Relaxed structures from a DFT study of Sc in place of Ga paired with O in place of N at the 180° domain wall on (21-30) in wurtzite GaN

They can include metastable forms and reference structures, such as a clean host or a free molecule. Learned potentials proposed many of the starting structures, and made any amorphous part.

The defect with the wall at one place (Ga107N107OSc, charge +1), relaxed in r2SCAN+rVV10:
216
Lattice="10.3488 0 0 0 8.4054 0 -0.0001 2.9988 28.1843" pbc="T T T"
N 2.785 0.243 0.394
N 7.959 0.243 0.394
Ga 4.76 0.259 0.399
Ga 9.934 0.259 0.398
N 0.197 2.028 0.744
Ga 2.173 2.011 0.744
N 5.371 2.029 0.745
Ga 7.347 2.011 0.744
N 2.78 5.656 1.444
N 7.954 5.656 1.444
Ga 9.933 5.66 1.45
Ga 4.759 5.66 1.451
Ga 2.151 7.441 1.745
Ga 7.325 7.441 1.745
N 0.212 7.449 1.761
N 5.387 7.45 1.762
Ga 4.736 2.649 2.445
Ga 9.91 2.648 2.444
N 7.969 2.65 2.457
N 2.795 2.65 2.456
N 0.209 4.44 2.803
Ga 2.151 4.445 2.789
N 5.383 4.44 2.804
Ga 7.325 4.446 2.789
N 2.79 8.051 3.489
Ga 4.736 8.054 3.489
N 7.964 8.05 3.49
Ga 9.91 8.053 3.487
N 0.204 1.445 3.836
Ga 2.151 1.442 3.831
N 5.378 1.446 3.839
Ga 7.325 1.442 3.832
N 2.79 5.045 4.532
Ga 4.737 5.046 4.528
N 7.964 5.045 4.533
Ga 9.911 5.045 4.526
N 0.203 6.845 4.872
Ga 2.153 6.846 4.862
N 5.377 6.847 4.875
Ga 7.327 6.847 4.864
N 2.791 2.046 5.569
Ga 4.739 2.045 5.561
N 7.964 2.045 5.572
Ga 9.912 2.045 5.555
N 0.203 3.843 5.916
Ga 2.152 3.845 5.905
N 5.377 3.845 5.919
Ga 7.325 3.845 5.907
N 2.789 7.447 6.607
Ga 4.738 7.448 6.598
N 7.963 7.447 6.609
Ga 9.911 7.445 6.591
N 0.204 0.839 6.946
Ga 2.153 0.842 6.938
Ga 7.323 0.842 6.943
N 5.376 0.842 6.955
N 2.788 4.446 7.649
Ga 4.737 4.446 7.639
Ga 9.91 4.444 7.633
N 7.963 4.445 7.651
N 0.202 6.244 7.989
Ga 2.151 6.245 7.978
N 5.374 6.247 7.996
Ga 7.321 6.245 7.98
N 2.788 1.444 8.683
Ga 4.737 1.446 8.674
N 7.961 1.443 8.691
Ga 9.907 1.446 8.652
N 0.2 3.239 9.031
Ga 2.151 3.243 9.019
N 5.373 3.245 9.035
Ga 7.32 3.245 9.023
N 2.785 6.848 9.725
Ga 4.735 6.848 9.716
N 7.958 6.847 9.727
Ga 9.901 6.843 9.698
Ga 2.153 8.647 10.047
N 0.201 8.643 10.054
Ga 7.314 8.645 10.058
N 5.37 8.65 10.076
Ga 9.904 3.837 10.743
N 2.783 3.842 10.764
Ga 4.734 3.843 10.757
N 7.96 3.846 10.769
N 0.201 5.64 11.093
Ga 2.154 5.641 11.091
N 5.368 5.646 11.114
Ga 7.312 5.647 11.099
Ga 9.881 9.306 11.703
N 7.961 9.245 11.816
N 2.774 9.26 11.794
Ga 4.739 9.26 11.795
N 0.192 2.643 12.168
N 5.369 2.65 12.156
Ga 2.147 2.658 12.15
Ga 7.312 2.656 12.152
N 2.775 6.235 12.838
Ga 4.737 6.237 12.842
Ga 9.876 6.165 12.791
N 7.957 6.259 12.846
O 0.245 8.008 13.047
Ga 2.263 8.038 13.159
Ga 7.279 8.049 13.193
N 5.334 8.051 13.197
N 2.788 3.263 13.878
Ga 4.732 3.252 13.894
N 7.955 3.259 13.886
Ga 9.894 3.284 13.903
N 5.374 5.049 14.234
N 0.197 5.093 14.229
Ga 2.146 5.051 14.251
Ga 7.311 5.051 14.254
N 2.728 8.647 14.924
N 7.911 8.647 14.923
Sc 9.963 8.652 14.926
Ga 4.717 8.661 14.957
Ga 7.316 2.041 15.247
N 5.33 2.045 15.257
N 0.206 2.142 15.271
Ga 2.184 2.075 15.262
N 2.782 5.653 15.95
Ga 4.757 5.676 15.958
N 7.945 5.66 15.955
Ga 9.922 5.659 15.987
Ga 2.183 7.413 16.341
Ga 7.32 7.43 16.309
N 5.338 7.455 16.309
N 0.211 7.396 16.381
N 2.252 2.644 17.103
N 7.403 2.637 17.084
Ga 0.279 2.68 17.137
Ga 5.428 2.661 17.112
N 4.83 4.438 17.443
Ga 2.857 4.417 17.462
Ga 8.009 4.406 17.457
N 9.985 4.43 17.464
N 7.411 8.052 18.136
Ga 0.282 8.053 18.206
N 2.259 8.062 18.155
Ga 5.431 8.063 18.168
Ga 2.881 9.846 18.473
Ga 8.044 9.838 18.453
N 9.987 9.846 18.461
N 4.814 9.854 18.466
Ga 0.282 5.055 19.171
N 2.225 5.054 19.157
Ga 5.46 5.051 19.163
N 7.399 5.05 19.157
Ga 2.876 6.846 19.518
N 4.815 6.842 19.51
Ga 8.041 6.847 19.505
N 9.984 6.84 19.529
N 7.409 10.45 20.186
Ga 0.283 10.455 20.212
N 2.23 10.453 20.195
Ga 5.463 10.456 20.21
N 4.817 3.848 20.538
Ga 8.045 3.843 20.548
N 9.992 3.847 20.543
Ga 2.869 3.845 20.551
N 2.23 7.448 21.24
Ga 5.459 7.449 21.25
N 7.405 7.447 21.233
Ga 0.283 7.448 21.263
Ga 2.868 9.25 21.587
N 4.818 9.25 21.578
Ga 8.042 9.248 21.582
N 9.991 9.249 21.582
Ga 0.281 4.445 22.283
N 2.229 4.448 22.273
Ga 5.455 4.446 22.279
N 7.403 4.446 22.27
Ga 2.869 6.247 22.628
N 4.817 6.245 22.621
Ga 8.042 6.246 22.625
N 9.99 6.243 22.628
Ga 0.279 9.85 23.323
N 2.229 9.85 23.315
Ga 5.454 9.849 23.321
N 7.404 9.849 23.311
Ga 2.87 3.245 23.658
N 4.817 3.245 23.656
Ga 8.044 3.244 23.657
N 9.991 3.245 23.659
Ga 0.282 6.847 24.36
N 2.229 6.845 24.354
Ga 5.456 6.848 24.355
N 7.403 6.844 24.351
Ga 2.871 8.642 24.697
N 4.817 8.646 24.699
Ga 8.045 8.642 24.695
N 9.991 8.645 24.7
Ga 0.282 3.845 25.398
Ga 5.456 3.845 25.396
N 7.399 3.85 25.384
N 2.224 3.85 25.386
Ga 2.872 5.642 25.742
N 4.813 5.64 25.734
Ga 8.045 5.642 25.741
N 9.986 5.639 25.736
N 2.221 9.246 26.428
N 7.396 9.246 26.427
Ga 0.283 9.255 26.441
Ga 5.457 9.255 26.44
Ga 2.849 11.035 26.735
N 4.828 11.04 26.745
Ga 8.023 11.035 26.735
N 10.002 11.039 26.746
Ga 0.261 6.279 27.444
N 2.237 6.261 27.446
Ga 5.436 6.279 27.443
N 7.411 6.261 27.445
Ga 2.849 8.031 27.787
N 4.824 8.048 27.795
Ga 8.023 8.031 27.786
N 9.998 8.047 27.795

The defect with the wall at one place (Ga107N107OSc, charge +1), relaxed in r2SCAN+rVV10:
216
Lattice="10.3488 0 0 0 8.4054 0 -0.0001 2.9988 28.1843" pbc="T T T"
N 2.786 0.243 0.394
N 7.959 0.243 0.394
Ga 4.76 0.259 0.399
Ga 9.934 0.259 0.399
N 0.198 2.029 0.744
Ga 2.173 2.011 0.743
N 5.372 2.029 0.744
Ga 7.347 2.012 0.743
N 2.781 5.656 1.444
N 7.955 5.656 1.444
Ga 4.76 5.66 1.451
Ga 9.934 5.66 1.45
Ga 2.151 7.441 1.745
Ga 7.325 7.441 1.745
N 0.213 7.449 1.761
N 5.387 7.45 1.762
Ga 4.737 2.648 2.445
Ga 9.911 2.648 2.443
N 2.796 2.65 2.456
N 7.97 2.65 2.457
N 0.209 4.439 2.804
Ga 2.152 4.445 2.789
N 5.384 4.44 2.805
Ga 7.326 4.445 2.79
N 7.965 8.05 3.49
N 2.791 8.05 3.489
Ga 4.737 8.053 3.49
Ga 9.911 8.053 3.487
N 0.204 1.445 3.835
Ga 2.152 1.442 3.83
N 5.378 1.446 3.838
Ga 7.326 1.442 3.832
N 2.791 5.045 4.532
Ga 4.738 5.046 4.529
N 7.965 5.044 4.534
Ga 9.912 5.044 4.527
N 0.204 6.845 4.872
Ga 2.154 6.846 4.863
N 5.378 6.846 4.875
Ga 7.327 6.846 4.864
N 2.791 2.045 5.568
Ga 4.739 2.045 5.56
N 7.965 2.045 5.572
Ga 9.913 2.044 5.555
N 0.204 3.842 5.917
Ga 2.152 3.845 5.906
N 5.378 3.844 5.919
Ga 7.325 3.845 5.908
N 2.79 7.446 6.607
Ga 4.738 7.447 6.598
N 7.964 7.447 6.609
Ga 9.912 7.444 6.592
N 0.204 0.839 6.945
Ga 2.154 0.841 6.938
Ga 7.324 0.841 6.943
N 5.377 0.842 6.955
N 2.789 4.444 7.65
Ga 4.737 4.445 7.64
Ga 9.911 4.443 7.634
N 7.963 4.444 7.652
N 0.202 6.243 7.989
Ga 2.152 6.244 7.978
N 5.374 6.246 7.996
Ga 7.322 6.244 7.98
N 2.789 1.444 8.682
Ga 4.738 1.445 8.673
N 7.962 1.442 8.69
Ga 9.908 1.445 8.651
N 0.201 3.237 9.032
Ga 2.152 3.242 9.02
N 5.374 3.244 9.037
Ga 7.321 3.244 9.025
N 2.785 6.846 9.726
Ga 4.736 6.846 9.717
N 7.958 6.846 9.728
Ga 9.902 6.84 9.699
Ga 2.154 8.646 10.045
N 0.202 8.641 10.052
N 5.371 8.649 10.073
Ga 7.315 8.644 10.057
Ga 9.905 3.835 10.744
N 2.783 3.841 10.766
Ga 4.735 3.843 10.759
N 7.96 3.844 10.772
N 0.202 5.638 11.095
Ga 2.155 5.64 11.093
N 5.368 5.646 11.116
Ga 7.312 5.646 11.101
Ga 9.881 9.303 11.699
N 7.961 9.244 11.813
N 2.775 9.259 11.79
Ga 4.738 9.259 11.791
N 0.193 2.638 12.171
N 5.37 2.647 12.157
Ga 2.15 2.657 12.155
Ga 7.315 2.654 12.159
N 2.775 6.236 12.841
Ga 4.738 6.234 12.847
Ga 9.878 6.158 12.796
N 7.957 6.26 12.849
O 0.246 8.005 13.041
Ga 2.263 8.041 13.156
N 5.334 8.053 13.193
Ga 7.28 8.053 13.192
N 2.784 3.255 13.883
Ga 4.732 3.253 13.89
N 7.951 3.25 13.893
Ga 9.895 3.283 13.901
Ga 2.144 5.048 14.246
Ga 7.309 5.048 14.247
N 0.191 5.093 14.238
N 5.367 5.052 14.241
Sc 9.963 8.645 14.915
N 2.724 8.655 14.919
Ga 4.718 8.654 14.949
N 7.908 8.653 14.921
N 5.352 2.047 15.278
N 0.224 2.145 15.296
Ga 2.157 2.086 15.301
Ga 7.297 2.051 15.295
N 2.791 5.637 15.973
N 7.958 5.645 15.974
Ga 9.894 5.637 16.025
Ga 4.729 5.65 15.996
Ga 2.18 7.419 16.325
N 5.329 7.446 16.299
Ga 7.316 7.433 16.294
N 0.201 7.393 16.367
N 2.786 2.665 17.004
Ga 4.758 2.684 17.009
N 7.949 2.657 16.994
Ga 9.925 2.694 17.029
N 5.368 4.454 17.347
Ga 2.167 4.433 17.359
Ga 7.338 4.429 17.352
N 0.191 4.451 17.37
N 7.403 8.042 18.126
N 2.251 8.055 18.143
Ga 0.277 8.056 18.19
Ga 5.427 8.067 18.153
Ga 2.856 9.824 18.503
N 4.83 9.841 18.484
Ga 8.017 9.81 18.494
N 9.996 9.83 18.486
Ga 0.264 5.067 19.218
N 2.243 5.06 19.185
Ga 5.437 5.062 19.203
N 7.417 5.053 19.18
Ga 2.876 6.842 19.51
Ga 8.041 6.84 19.499
N 9.98 6.85 19.525
N 4.811 6.851 19.505
Ga 0.283 10.455 20.204
N 2.225 10.457 20.199
Ga 5.461 10.455 20.202
N 7.402 10.453 20.195
Ga 2.87 3.848 20.545
N 4.813 3.842 20.543
Ga 8.044 3.845 20.542
N 9.986 3.84 20.548
N 2.23 7.452 21.235
Ga 5.46 7.455 21.248
N 7.405 7.45 21.229
Ga 0.284 7.455 21.262
Ga 2.869 9.25 21.591
Ga 8.044 9.247 21.589
N 4.817 9.253 21.58
N 9.992 9.254 21.584
Ga 0.283 4.445 22.288
N 2.23 4.447 22.273
Ga 5.458 4.446 22.284
N 7.404 4.445 22.27
Ga 2.868 6.247 22.624
N 4.817 6.247 22.616
Ga 8.041 6.246 22.62
N 9.99 6.244 22.624
Ga 0.28 9.851 23.324
N 2.229 9.851 23.316
Ga 5.454 9.85 23.321
N 7.404 9.85 23.314
Ga 2.87 3.246 23.659
N 4.817 3.246 23.657
Ga 8.044 3.246 23.657
N 9.991 3.246 23.661
N 7.404 6.844 24.349
Ga 0.282 6.848 24.357
N 2.23 6.845 24.351
Ga 5.456 6.849 24.353
Ga 2.871 8.643 24.696
N 4.817 8.646 24.699
Ga 8.045 8.642 24.695
N 9.992 8.646 24.701
Ga 0.282 3.845 25.399
Ga 5.457 3.846 25.397
N 2.225 3.851 25.386
N 7.399 3.851 25.385
Ga 2.872 5.643 25.741
N 4.813 5.641 25.732
Ga 8.046 5.643 25.74
N 9.987 5.641 25.735
N 2.221 9.246 26.428
N 7.396 9.246 26.427
Ga 0.283 9.255 26.441
Ga 5.458 9.255 26.44
Ga 2.849 11.035 26.735
N 4.829 11.04 26.745
Ga 8.023 11.035 26.735
N 10.003 11.039 26.746
Ga 0.262 6.279 27.443
N 2.237 6.262 27.445
Ga 5.436 6.279 27.442
N 7.411 6.261 27.445
Ga 2.849 8.031 27.787
N 4.824 8.048 27.795
Ga 8.023 8.031 27.787
N 9.998 8.047 27.796
